Relaxed structures from a DFT study of an O vacancy near the interface of SiO2 on the polar faces of 4H-SiC

They can include metastable forms and reference structures, such as a clean host or a free molecule. Learned potentials proposed many of the starting structures, and made any amorphous part.

A periodic cell (C91H8O62Si120), relaxed in HSE06:
281
Lattice="11.0972 0 0 -0.4268 11.089 0 -0.8096 0.6209 25.9901" pbc="T T T"
C 4.084 4.638 0.508
C 4.969 1.635 0.647
C 3.19 7.631 0.629
C 7.992 1.06 0.736
C 0.996 5.312 0.727
C 6.178 6.87 0.711
C 8.299 9.04 0.71
C 10.876 0.122 0.779
C 1.912 2.387 0.769
C 10.04 3.064 0.801
C 7.056 3.899 0.789
C 9.212 6.08 0.806
C 0.207 8.299 0.814
C 5.33 9.823 0.791
C 2.344 10.572 0.769
Si 3.656 2.899 1.235
Si 2.776 5.858 1.177
Si 5.758 5.136 1.301
Si 4.898 8.092 1.339
Si 1.919 8.827 1.35
Si 7.059 10.336 1.277
Si 1.484 0.669 1.393
Si 6.623 2.183 1.361
Si 0.633 3.589 1.393
Si 8.762 4.331 1.396
Si -0.202 6.593 1.445
Si 7.877 7.329 1.355
Si 10.005 9.508 1.387
Si 4.061 11.05 1.37
Si 9.658 1.376 1.506
C 2.77 5.847 3.13
C 6.613 2.156 3.245
C 3.641 2.9 3.165
C 5.744 5.116 3.201
C 7.894 7.324 3.238
C 4.894 8.076 3.223
C 1.924 8.81 3.238
C 7.053 10.318 3.197
C 4.054 11.041 3.248
C 1.487 0.672 3.271
C 9.62 1.393 3.34
C 0.639 3.614 3.27
C 8.754 4.364 3.268
C -0.203 6.576 3.297
C 10.018 9.526 3.267
Si 5.327 3.39 3.848
Si 2.361 4.128 3.826
Si 4.465 6.345 3.829
Si 6.608 8.576 3.838
Si 6.189 0.433 3.868
Si 3.203 1.182 3.863
Si 0.229 1.9 3.928
Si 8.316 2.638 3.895
Si 10.463 4.848 3.898
Si 7.454 5.599 3.858
Si 1.516 7.076 3.856
Si 9.598 7.808 3.894
Si 3.624 9.311 3.871
Si 0.636 10.029 3.887
Si 8.743 10.755 3.905
C 5.324 3.381 5.749
C 2.357 4.125 5.738
C 7.452 5.596 5.75
C 4.465 6.344 5.732
C 6.601 8.567 5.738
C 6.181 0.418 5.759
C 3.196 1.174 5.765
C 0.213 1.898 5.801
C 8.308 2.633 5.775
C 10.455 4.849 5.776
C 1.506 7.074 5.752
C 9.596 7.808 5.775
C 3.619 9.305 5.765
C 0.633 10.03 5.78
C 8.735 10.755 5.785
Si 1.493 0.669 6.41
Si 9.589 1.395 6.39
Si 6.595 2.138 6.382
Si 3.624 2.893 6.393
Si 0.652 3.628 6.386
Si 8.738 4.361 6.377
Si 5.739 5.111 6.365
Si 2.774 5.844 6.388
Si -0.205 6.578 6.375
Si 7.874 7.328 6.365
Si 4.895 8.068 6.375
Si 1.919 8.799 6.395
Si 10.021 9.532 6.404
Si 7.024 10.278 6.4
Si 4.047 11.027 6.397
C 5.729 5.11 8.248
C 7.865 7.331 8.24
C 1.485 0.668 8.299
C 9.582 1.389 8.261
C 6.584 2.124 8.265
C 3.618 2.883 8.293
C 0.652 3.625 8.264
C 8.736 4.355 8.254
C 2.765 5.839 8.286
C -0.206 6.58 8.251
C 4.89 8.063 8.27
C 1.913 8.796 8.285
C 10.016 9.534 8.287
C 7.017 10.279 8.291
C 4.038 11.02 8.294
Si 6.994 3.856 8.84
Si 9.166 6.113 8.827
Si 7.878 0.917 8.92
Si 1.914 2.398 8.934
Si 10.045 3.104 8.853
Si 4.037 4.604 8.926
Si 1.057 5.343 8.917
Si 6.165 6.829 8.893
Si 3.192 7.563 8.923
Si 0.203 8.299 8.906
Si 8.299 9.044 8.905
Si 5.31 9.782 8.929
Si 2.336 10.521 8.926
Si -0.659 11.265 8.913
Si 4.885 1.649 8.95
C 10.052 3.089 10.713
C 6.979 3.843 10.69
C 9.16 6.116 10.674
C 7.875 0.919 10.829
C 1.906 2.402 10.842
C 4.034 4.599 10.834
C 1.05 5.334 10.825
C 6.159 6.825 10.79
C 3.189 7.561 10.828
C 0.193 8.289 10.795
C 8.291 9.041 10.797
C 5.302 9.78 10.834
C 2.324 10.518 10.816
C -0.669 11.27 10.804
C 4.876 1.643 10.881
Si 8.73 4.349 11.095
Si 1.468 0.668 11.424
Si 5.767 5.086 11.395
Si -0.26 6.554 11.399
Si 7.877 7.293 11.385
Si 1.894 8.792 11.431
Si 10.009 9.537 11.393
Si 7.014 10.276 11.44
Si 9.585 1.422 11.457
Si 6.602 2.159 11.459
Si 3.596 2.89 11.52
Si 0.6 3.613 11.467
Si 2.761 5.836 11.461
Si 4.892 8.055 11.473
Si 4.014 10.992 11.5
C 8.732 4.329 12.818
C 1.464 0.663 13.284
C 5.808 5.071 13.275
C -0.292 6.52 13.298
C 7.889 7.259 13.276
C 1.869 8.785 13.308
C 10.004 9.547 13.258
C 7.006 10.273 13.324
C 9.574 1.445 13.43
C 6.612 2.169 13.391
C 0.554 3.612 13.423
C 2.776 5.848 13.365
C 4.902 8.047 13.418
C 4.004 10.971 13.431
C 3.569 2.905 13.493
Si 10.185 4.782 13.849
Si 7.63 5.427 13.792
Si 9.584 7.802 13.834
Si 8.347 2.873 13.877
Si 4.546 6.287 13.93
Si 1.412 7.059 13.903
Si 6.648 8.517 13.949
Si 0.6 10.028 13.893
Si 8.716 10.768 13.917
Si 6.159 0.421 13.977
Si 3.138 1.128 14.011
Si 0.212 1.856 14.01
Si 5.34 3.405 13.973
Si 2.234 4.189 14.055
Si 3.539 9.206 14.071
C 8.711 4.401 15.134
H 1.253 7.125 15.351
O 9.52 7.931 15.462
O 0.626 10.171 15.539
O 8.717 10.507 15.544
O 6.06 0.432 15.595
O 2.898 0.977 15.644
O 5.507 3.622 15.603
O 4.785 6.151 15.558
O 6.969 8.552 15.578
O 0.394 1.618 15.673
O 1.967 4.495 15.666
O 3.295 8.948 15.696
Si 8.465 8.994 16.093
H 8.693 4.443 16.219
Si 1.467 0.484 16.269
Si 5.166 4.904 16.528
H 10.372 1.77 17.06
Si 2.38 5.145 17.1
O 2.442 6.757 17.108
Si 6.203 0.755 17.157
Si 3.055 8.261 17.171
O 7.423 1.794 17.327
O 3.853 4.561 17.403
O 4.864 1.461 17.745
O 6.237 5.264 17.677
O 8.723 8.946 17.652
O 4.535 8.204 17.825
O 9.996 1.57 17.927
O 6.055 10.427 17.898
O 1.068 11.379 17.881
O 2.032 9.058 18.162
O 1.478 4.613 18.332
Si 8.588 2.171 18.378
O 8.687 3.791 18.52
O 8.886 6.484 18.734
Si 5.566 9.097 18.684
Si 8.419 8.025 18.931
Si 4.488 2.205 19.135
Si 1.313 10.232 19.067
O 2.922 2.585 19.217
O 6.818 8.178 19.155
Si 5.829 5.019 19.267
O 5.41 3.473 19.438
Si 8.646 5.074 19.507
Si 1.849 3.706 19.635
H 4.79 5.934 19.73
O 8.179 1.454 19.767
O 4.774 9.566 19.993
O 9.316 8.653 20.099
O 0.486 3.022 20.171
O 7.17 5.205 20.154
O 4.844 1.153 20.294
O 2.396 10.617 20.262
Si -0.714 9.761 20.616
O 9.735 4.851 20.673
Si 3.973 10.755 20.705
O 2.438 4.607 20.875
O 9.452 11.017 21.127
Si 8.755 1.111 21.23
Si -0.539 3.6 21.296
O 9.542 2.439 21.74
O 1.096 6.667 21.743
O -0.053 9.039 21.933
O 7.439 0.801 22.164
Si 1.67 5.214 22.174
O 4.527 10.678 22.229
O 0.407 4.212 22.483
Si 0.264 7.664 22.709
Si 5.673 11.507 23.039
O 10.023 6.86 23.21
O 2.552 5.457 23.508
O 5.291 1.586 23.795
O 1.201 7.936 24.007
O 8.882 4.496 24.124
O 4.186 3.706 24.245
O 9.788 2.055 24.343
O 5.091 6.011 24.317
O 3.969 8.21 24.283
O 6.705 8.256 24.302
O 6.19 10.658 24.302
O 0.031 11.281 24.35
O 2.686 1.588 24.369
O 2.408 10.133 24.353
O 8.741 10.397 24.353
Si 9.638 5.923 24.472
Si 3.708 5.171 24.612
Si 4.146 2.201 24.74
Si 5.343 7.528 24.834
Si 2.471 8.578 24.769
Si 7.345 9.685 24.846
Si 1.533 11.344 24.917
Si 9.66 11.65 24.907
Si 8.829 3.151 25.065
O -0.06 5.7 25.301
O 7.476 2.169 25.352
O 8.595 6.793 25.366
H 1.017 3.014 25.665
H 6.273 4.506 25.685
H -0.626 8.873 25.71
H 4.489 10.454 25.689

A periodic cell (C182H16O125Si240, charge +2), relaxed in HSE06:
563
Lattice="10.6704 11.089 0 -11.524 11.089 0 -0.8096 0.6209 25.9901" pbc="T T T"
C 4.051 4.638 0.517
C 3.634 15.722 0.52
C -7.927 7.627 0.645
C 3.166 7.628 0.647
C 0.964 5.3 0.736
C -4.943 6.866 0.718
C 6.154 6.863 0.717
C -2.829 9.037 0.716
C 8.278 9.022 0.735
C -3.569 12.138 0.745
C 7.532 12.133 0.749
C -6.607 12.732 0.679
C 4.505 12.72 0.661
C 0.543 16.389 0.735
C 1.879 2.382 0.781
C -1.089 3.053 0.801
C -1.921 6.066 0.825
C 0.177 8.289 0.819
C -5.796 9.822 0.797
C 5.301 9.815 0.8
C -8.786 10.559 0.78
C 2.312 10.561 0.77
C -0.679 11.201 0.778
C 10.42 11.2 0.787
C 1.458 13.471 0.773
C -1.511 14.139 0.801
C -4.497 14.979 0.789
C 6.602 14.979 0.795
C -2.341 17.153 0.818
C -0.244 19.377 0.821
Si 2.746 5.853 1.189
Si 3.198 13.987 1.25
Si 2.324 16.942 1.185
Si -4.071 10.333 1.293
Si 7.032 10.323 1.289
Si -7.909 13.992 1.261
Si -5.792 16.218 1.307
Si 5.308 16.219 1.312
Si 0.601 3.578 1.403
Si -2.367 4.318 1.411
Si -3.248 7.323 1.367
Si -6.223 8.09 1.35
Si 4.877 8.086 1.353
Si 1.889 8.821 1.362
Si -1.12 9.5 1.396
Si -7.072 11.045 1.383
Si 4.032 11.042 1.378
Si -10.069 11.751 1.402
Si 1.029 11.754 1.395
Si -4.935 13.268 1.367
Si 6.168 13.264 1.369
Si 0.179 14.67 1.4
Si -2.791 15.408 1.403
Si -0.654 17.672 1.449
Si -3.67 18.404 1.371
Si 1.466 19.906 1.363
Si -1.54 20.586 1.402
Si -0.232 6.584 1.452
Si -1.899 12.456 1.513
Si 9.202 12.453 1.516
C 2.746 5.844 3.133
C 2.323 16.933 3.132
C -3.224 7.322 3.244
C -6.221 8.075 3.229
C 4.875 8.072 3.229
C 1.902 8.807 3.242
C -4.067 10.314 3.204
C 7.032 10.313 3.202
C -4.934 13.241 3.248
C 6.165 13.241 3.249
C -7.91 13.991 3.179
C 3.192 13.988 3.171
C -5.8 16.2 3.203
C 5.299 16.203 3.207
C -3.65 18.406 3.246
C 1.477 19.895 3.246
C 0.615 3.611 3.276
C -2.365 4.357 3.277
C -0.226 6.572 3.3
C -1.102 9.523 3.27
C -7.066 11.037 3.256
C 4.031 11.037 3.25
C -10.059 11.758 3.276
C 1.038 11.758 3.269
C -1.925 12.477 3.343
C 9.173 12.478 3.346
C 0.19 14.698 3.272
C -2.791 15.445 3.271
C -0.65 17.66 3.299
C -1.524 20.611 3.276
Si 2.336 4.128 3.833
Si 4.445 6.341 3.831
Si -4.509 8.574 3.846
Si 6.591 8.572 3.844
Si 1.913 15.217 3.828
Si 4.019 17.432 3.832
Si 0.208 1.896 3.933
Si -0.656 4.845 3.904
Si -3.662 5.596 3.865
Si 1.493 7.073 3.859
Si -1.519 7.805 3.898
Si -7.493 9.308 3.877
Si 3.604 9.308 3.873
Si 0.615 10.028 3.888
Si -2.375 10.752 3.909
Si 8.724 10.751 3.909
Si -5.357 11.52 3.873
Si 5.742 11.518 3.869
Si -8.343 12.269 3.87
Si 2.755 12.27 3.863
Si -0.219 12.986 3.928
Si -3.23 13.723 3.898
Si 7.869 13.723 3.902
Si -6.219 14.477 3.852
Si 4.881 14.478 3.852
Si -1.082 15.934 3.899
Si -4.089 16.682 3.862
Si 1.069 18.161 3.859
Si -1.943 18.893 3.898
Si 0.191 21.116 3.894
C 2.341 4.127 5.74
C 4.451 6.344 5.73
C -4.508 8.567 5.742
C 6.59 8.568 5.738
C -6.214 14.47 5.748
C 4.885 14.472 5.748
C 1.916 15.217 5.735
C -4.084 16.685 5.749
C 4.026 17.435 5.733
C 0.2 1.899 5.803
C -0.656 4.851 5.778
C -3.656 5.598 5.753
C 1.492 7.075 5.75
C -1.514 7.809 5.776
C -7.491 9.306 5.768
C 3.606 9.306 5.762
C 0.619 10.032 5.777
C -2.376 10.756 5.785
C 8.724 10.757 5.785
C -5.356 11.507 5.761
C 5.742 11.508 5.757
C -8.342 12.263 5.768
C 2.755 12.265 5.761
C -0.228 12.988 5.798
C -3.23 13.722 5.775
C 7.869 13.723 5.778
C -1.083 15.94 5.773
C 1.067 18.164 5.751
C -1.939 18.898 5.775
C 0.194 21.12 5.784
Si 0.639 3.63 6.386
Si -2.371 4.363 6.379
Si 2.761 5.845 6.383
Si -0.217 6.58 6.374
Si -3.234 7.33 6.367
Si -6.213 8.069 6.375
Si 4.884 8.068 6.367
Si 1.906 8.8 6.388
Si -1.088 9.533 6.401
Si -4.084 10.279 6.401
Si 7.016 10.28 6.395
Si -7.062 11.028 6.396
Si 4.036 11.029 6.387
Si -10.043 11.759 6.41
Si 1.053 11.76 6.402
Si -1.947 12.486 6.387
Si 9.152 12.486 6.391
Si -4.941 13.227 6.38
Si 6.158 13.229 6.379
Si -7.913 13.983 6.391
Si 3.185 13.985 6.385
Si 0.213 14.72 6.379
Si -2.798 15.451 6.373
Si -5.796 16.2 6.359
Si 5.302 16.203 6.363
Si 2.336 16.935 6.383
Si -0.643 17.669 6.371
Si -3.659 18.418 6.361
Si 1.48 19.888 6.394
Si -1.514 20.622 6.403
C -5.368 5.116 8.245
C -0.211 6.585 8.248
C -3.234 7.336 8.242
C -2.792 15.449 8.249
C -5.797 16.201 8.238
C -0.637 17.675 8.245
C -3.659 18.426 8.233
C 0.646 3.631 8.262
C -2.365 4.361 8.256
C 2.76 5.844 8.278
C -6.209 8.068 8.27
C 4.889 8.066 8.259
C -9.189 8.801 8.283
C 1.907 8.8 8.275
C -1.085 9.538 8.284
C -4.083 10.282 8.291
C 7.017 10.285 8.284
C -7.062 11.024 8.292
C 4.036 11.026 8.281
C -10.044 11.763 8.298
C 1.052 11.763 8.289
C -1.948 12.482 8.257
C 9.151 12.484 8.262
C -4.944 13.217 8.261
C 6.157 13.22 8.259
C -7.91 13.977 8.288
C 3.188 13.98 8.282
C 0.219 14.721 8.255
C 2.334 16.935 8.279
C -1.512 20.628 8.286
Si -1.933 6.119 8.826
Si -1.483 14.197 8.843
Si -4.532 14.948 8.831
Si 6.566 14.95 8.837
Si -2.358 17.207 8.818
Si -1.055 3.109 8.852
Si 1.054 5.349 8.909
Si -4.931 6.835 8.889
Si -7.908 7.57 8.916
Si 3.19 7.568 8.904
Si 0.199 8.304 8.898
Si -2.799 9.049 8.904
Si -5.788 9.788 8.924
Si 5.313 9.788 8.906
Si -8.765 10.526 8.918
Si 2.333 10.527 8.904
Si -11.76 11.269 8.909
Si -0.664 11.269 8.903
Si -3.65 12.01 8.914
Si 7.449 12.011 8.914
Si -6.642 12.744 8.942
Si 4.459 12.747 8.929
Si -9.613 13.494 8.927
Si 1.484 13.494 8.915
Si -7.489 15.699 8.913
Si 3.609 15.703 8.911
Si 0.628 16.439 8.904
Si -5.355 17.919 8.874
Si -0.227 19.393 8.9
Si -3.226 20.139 8.9
C -1.041 3.097 10.713
C -1.931 6.125 10.675
C -1.469 14.184 10.702
C -4.538 14.936 10.68
C 6.559 14.939 10.69
C -2.356 17.211 10.665
C 1.055 5.347 10.818
C -4.928 6.835 10.787
C -7.903 7.573 10.821
C 3.198 7.571 10.805
C 0.198 8.299 10.789
C -2.798 9.049 10.8
C -5.787 9.789 10.829
C 5.316 9.788 10.806
C -8.77 10.528 10.807
C 2.33 10.529 10.791
C -11.764 11.278 10.8
C -0.667 11.277 10.795
C -3.646 12.014 10.825
C 7.453 12.015 10.826
C -9.615 13.503 10.832
C 1.484 13.503 10.82
C -7.483 15.701 10.818
C 3.615 15.706 10.816
C 0.628 16.436 10.81
C -5.347 17.914 10.763
C -0.231 19.388 10.79
C -3.228 20.139 10.796
C -6.645 12.742 10.872
C 4.458 12.747 10.855
Si -2.361 4.358 11.091
Si -2.79 15.445 11.081
Si -5.323 5.097 11.383
Si 2.769 5.849 11.438
Si -0.253 6.565 11.393
Si -3.211 7.303 11.386
Si 4.917 8.055 11.419
Si -9.2 8.804 11.418
Si 1.903 8.803 11.399
Si -1.079 9.546 11.392
Si -4.075 10.283 11.438
Si 7.02 10.285 11.432
Si 4.03 11.004 11.443
Si -10.052 11.77 11.408
Si 1.046 11.769 11.388
Si -1.939 12.517 11.441
Si -4.919 13.256 11.447
Si 6.181 13.254 11.446
Si 0.179 14.717 11.439
Si -5.748 16.182 11.375
Si 2.338 16.937 11.443
Si -0.681 17.653 11.387
Si -3.636 18.388 11.372
Si -1.509 20.635 11.391
Si -1.508 1.428 11.451
Si 0.608 3.627 11.457
Si -6.195 8.065 11.46
Si -7.077 11.002 11.482
Si -7.923 13.996 11.498
Si 3.177 14 11.477
C -2.356 4.342 12.816
C -2.782 15.427 12.805
C -5.278 5.085 13.269
C 2.793 5.87 13.341
C -0.277 6.537 13.299
C -3.191 7.273 13.285
C 4.949 8.045 13.335
C -9.222 8.799 13.295
C 1.895 8.804 13.28
C -1.07 9.561 13.268
C -4.073 10.281 13.33
C 7.016 10.285 13.334
C -10.05 11.774 13.267
C 1.051 11.774 13.251
C -5.7 16.17 13.257
C 2.356 16.949 13.348
C -0.707 17.62 13.289
C -3.613 18.355 13.266
C -1.508 20.649 13.262
C -1.516 1.454 13.43
C 0.569 3.636 13.417
C -6.178 8.059 13.404
C -7.081 10.983 13.411
C 4.028 10.985 13.362
C -1.944 12.543 13.419
C -4.904 13.27 13.384
C 6.194 13.263 13.396
C 3.16 14.02 13.436
C 0.139 14.724 13.391
C -7.944 14.02 13.465
Si -0.899 4.797 13.843
Si -3.456 5.441 13.788
Si -1.493 7.816 13.842
Si -1.33 15.886 13.831
Si -3.881 16.526 13.777
Si -1.922 18.901 13.832
Si -2.737 2.883 13.868
Si -6.549 6.304 13.903
Si 4.565 6.305 13.885
Si 1.434 7.079 13.881
Si 6.675 8.517 13.932
Si 3.605 9.207 13.935
Si -10.482 10.052 13.882
Si 0.633 10.05 13.868
Si -2.364 10.777 13.926
Si 8.73 10.774 13.926
Si 2.747 12.247 13.899
Si -3.17 13.974 13.864
Si 4.92 14.508 13.946
Si 0.994 18.162 13.887
Si 0.222 1.882 13.99
Si 2.253 4.217 14.04
Si -4.433 8.528 13.955
Si -7.546 9.214 14.034
Si -5.355 11.52 13.958
Si 5.73 11.516 13.957
Si -8.368 12.245 13.964
Si -0.211 12.979 13.951
Si -6.178 14.509 13.955
Si 1.819 15.288 14.024
C -2.376 4.409 15.132
C -2.801 15.497 15.121
H 1.293 7.174 15.33
H 0.841 18.219 15.337
O -6.337 6.167 15.539
O 4.796 6.196 15.525
O -1.548 7.945 15.479
O 3.548 8.877 15.549
O -10.439 10.226 15.527
O 0.711 10.239 15.526
O 2.558 12.151 15.541
O -1.98 19.021 15.465
O 6.989 8.542 15.569
O -4.102 8.558 15.593
O -2.351 10.511 15.566
O 8.715 10.498 15.559
O -5.456 11.524 15.578
O 5.517 11.515 15.605
O -8.593 12.136 15.595
O -0.013 12.779 15.624
O -6.036 14.738 15.589
O 5.064 14.708 15.588
O 0.396 1.671 15.657
O 2.013 4.569 15.657
O -7.78 8.912 15.654
O 1.57 15.558 15.653
Si -2.608 8.999 16.111
Si 1.11 11.697 16.124
Si -3.04 20.069 16.11
H -2.389 4.452 16.218
Si -10.021 11.651 16.211
H -2.818 15.54 16.206
Si -6.327 16.04 16.499
Si 4.738 16.01 16.486
H -0.962 1.729 16.955
Si 3.338 8.221 17
Si 2.413 5.236 17.083
O 2.444 6.876 17.118
Si -8.062 8.231 17.11
Si -5.317 11.825 17.136
H -1.141 12.749 17.101
Si 1.966 16.198 17.092
O 1.985 17.813 17.126
Si 5.637 11.622 17.176
O -4.075 12.837 17.337
O 3.452 15.644 17.398
O -7.633 15.772 17.414
O -4.851 5.319 17.622
O 6.569 12.843 17.596
O -5.216 16.366 17.623
O -1.451 1.417 17.726
O -2.356 8.909 17.697
O 1.35 11.657 17.745
O -6.647 12.536 17.734
O -2.79 19.995 17.684
O 4.718 7.958 17.791
O -6.616 8.181 17.83
O 2.692 9.467 17.838
O 6.067 10.228 17.823
O -9.912 11.515 17.816
O -5.047 10.39 17.859
O -9.058 9.102 18.042
O 4.069 11.998 17.992
O -1.513 12.517 17.962
O 1.514 4.691 18.312
O 1.116 15.584 18.335
Si 2.617 10.935 18.415
Si -2.904 13.195 18.377
Si 7.957 13.189 18.408
O -2.513 3.714 18.514
O -2.732 14.806 18.497
Si -5.573 9.08 18.646
O -2.216 6.434 18.748
Si 5.665 8.901 18.68
O -2.499 17.508 18.658
Si -2.786 7.932 18.885
Si -9.637 10.334 18.916
Si -3.04 19.011 18.931
O -4.369 8.067 19.062
Si -6.982 13.32 19.114
Si -5.281 4.995 19.179
O -8.535 13.749 19.216
O 5.081 14.481 19.189
Si -5.602 16.114 19.216
O -4.644 19.072 19.155
Si 4.14 13.232 19.295
O 2.602 13.632 19.433
O -6.023 14.568 19.366
Si -2.772 16.117 19.449
Si -2.492 5.005 19.497
Si 1.893 3.767 19.603
Si 1.464 14.773 19.697
H 4.289 16.878 19.709
H -6.625 17.018 19.73
O -0.361 21.139 19.661
O -3.354 12.52 19.79
O 7.724 12.493 19.839
O 4.928 9.508 19.98
O -6.23 9.589 20.013
O 2.745 10.857 20.032
O 0.526 3.059 20.111
O -3.977 5.176 20.122
O -8.594 10.671 20.129
O -4.245 16.262 20.089
O -2.096 8.573 20.248
O 0.121 14.046 20.226
O -6.599 12.283 20.283
O -2.359 19.592 20.252
O 4.789 12.269 20.395
O -1.395 4.792 20.646
O -1.693 15.921 20.628
Si -7.066 10.796 20.669
Si 4.261 10.761 20.724
O 2.446 4.686 20.848
Si -1.394 20.743 20.829
O 2.013 15.734 20.896
Si -0.504 3.577 21.259
Si -1.509 9.532 21.308
O 9.225 10.899 21.323
Si 8.28 12.206 21.322
Si -2.98 12.36 21.329
Si -0.921 14.68 21.31
O -2.052 10.967 21.473
O -1.478 2.395 21.721
O -1.991 13.553 21.742
O 1.041 6.703 21.765
O 0.633 17.768 21.777
O -0.314 8.983 22.143
O -0.613 20.1 22.087
Si 1.672 5.241 22.159
O -6.624 10.716 22.226
O -4.287 12.147 22.229
Si 1.236 16.329 22.204
O 4.636 10.62 22.266
O 6.98 12.026 22.289
O 0.421 4.221 22.441
O 0.001 15.286 22.506
Si 0.209 7.561 22.836
Si -0.213 18.713 22.786
Si 5.684 11.536 23.146
Si -5.545 11.552 23.103
O -1.148 6.776 23.235
O -1.543 17.879 23.228
O 2.529 5.51 23.499
O 2.117 16.576 23.528
O 4.776 12.651 23.83
O -6.347 12.65 23.915
O -2.268 4.44 24.117
O 1.153 7.923 24.071
O -2.684 15.545 24.122
O 0.739 18.992 24.064
O -7.441 14.793 24.24
O 3.703 14.788 24.243
O -1.355 2.016 24.34
O -6.02 5.999 24.328
O -7.155 8.199 24.291
O 3.934 8.196 24.289
O -4.42 8.253 24.299
O 2.361 10.117 24.337
O -2.385 10.357 24.337
O -4.922 10.652 24.268
O -0.01 11.247 24.342
O -1.786 13.107 24.327
O -6.463 17.09 24.324
O -4.857 19.348 24.301
O -8.721 10.122 24.357
O 6.184 10.675 24.39
O -11.107 11.236 24.357
O -8.936 12.684 24.402
O 2.196 12.672 24.38
O -2.808 21.449 24.368
Si -1.528 5.848 24.518
Si -1.935 16.966 24.498
Si -7.857 16.272 24.624
Si 3.262 16.26 24.636
Si -5.781 7.518 24.846
Si 5.316 7.518 24.845
Si -8.65 8.569 24.792
Si 2.453 8.577 24.805
Si -7.495 13.311 24.803
Si 3.648 13.294 24.774
Si -3.795 9.678 24.864
Si 7.33 9.66 24.884
Si -9.612 11.319 24.933
Si 1.491 11.328 24.925
Si -1.471 11.627 24.917
Si 9.629 11.618 24.92
Si -2.308 3.107 25.076
Si -2.73 14.21 25.074
O -0.105 5.679 25.309
O -0.528 16.756 25.315
O -2.568 6.742 25.377
O -4.079 13.229 25.359
O 7.004 13.234 25.36
O -2.98 17.848 25.373
H 0.991 3.009 25.677
H -0.653 8.868 25.715
H 4.461 10.445 25.698
H -6.641 10.455 25.695
H 0.567 14.103 25.669
H -5.277 15.586 25.685
H 5.826 15.587 25.691
H -1.074 19.958 25.717
